Relaxed crystal structures

AgCuZnSiTe4 (I-4), relaxed in r2SCAN+rVV10:
{"group": "I-4", "cell": {"a": 6.038, "c": 12.176}, "sites": [["Ag", "2a", 0, 0, 0], ["Cu", "2b", 0, 0, 0.5], ["Zn", "2c", 0, 0.5, 0.25], ["Si", "2d", 0, 0.5, 0.75], ["Te", "8g", 0.228, 0.2461, 0.6266]]}

Ag2CuSbSe4 (I-42m), relaxed in r2SCAN+rVV10:
{"group": "I-42m", "cell": {"a": 5.709, "c": 12.429}, "sites": [["Ag", "4d", 0, 0.5, 0.25], ["Cu", "2a", 0, 0, 0], ["Sb", "2b", 0, 0, 0.5], ["Se", "8i", 0.2373, 0.2373, 0.1165]]}

Ag2CuSbSe4 (I-4), relaxed in r2SCAN+rVV10:
{"group": "I-4", "cell": {"a": 5.996, "c": 11.284}, "sites": [["Ag", "2a", 0, 0, 0], ["Sb", "2b", 0, 0, 0.5], ["Cu", "2c", 0, 0.5, 0.25], ["Ag", "2d", 0, 0.5, 0.75], ["Se", "8g", 0.2398, 0.2738, 0.1327]]}

AgCuHgGeSe4 (I-4), relaxed in r2SCAN+rVV10:
{"group": "I-4", "cell": {"a": 5.894, "c": 11.236}, "sites": [["Ag", "2a", 0, 0, 0], ["Cu", "2b", 0, 0, 0.5], ["Hg", "2c", 0, 0.5, 0.25], ["Ge", "2d", 0, 0.5, 0.75], ["Se", "8g", 0.2117, 0.2559, 0.6209]]}

AgCuSe2 (C2/m), relaxed in r2SCAN+rVV10:
{"group": "C2/m", "cell": {"a": 7.522, "b": 3.554, "c": 6.443, "beta": 112.21}, "sites": [["Ag", "2a", 0, 0, 0], ["Cu", "2d", 0, 0.5, 0.5], ["Se", "4i", 0.1749, 0, 0.7283]]}

AgCuSe2 (P21/c), relaxed in r2SCAN+rVV10:
{"group": "P2_1/c", "cell": {"a": 5.78, "b": 7.284, "c": 7.595, "beta": 89.18}, "sites": [["Cu", "4e", 0.459, 0.1142, 0.8651], ["Ag", "4e", 0.0603, 0.8744, 0.3628], ["Se", "4e", 0.157, 0.0712, 0.0838], ["Se", "4e", 0.3864, 0.9192, 0.6158]]}

AgCuZnSiTe4 (I-4), relaxed in r2SCAN+rVV10:
{"group": "I-4", "cell": {"a": 6.153, "c": 11.704}, "sites": [["Ag", "2a", 0, 0, 0], ["Si", "2b", 0, 0, 0.5], ["Cu", "2c", 0, 0.5, 0.25], ["Zn", "2d", 0, 0.5, 0.75], ["Te", "8g", 0.2601, 0.2712, 0.1291]]}

AgCuHgGeSe4 (I-4), relaxed in r2SCAN+rVV10:
{"group": "I-4", "cell": {"a": 5.939, "c": 11.079}, "sites": [["Ag", "2a", 0, 0, 0], ["Ge", "2b", 0, 0, 0.5], ["Cu", "2c", 0, 0.5, 0.25], ["Hg", "2d", 0, 0.5, 0.75], ["Se", "8g", 0.2478, 0.2883, 0.1242]]}
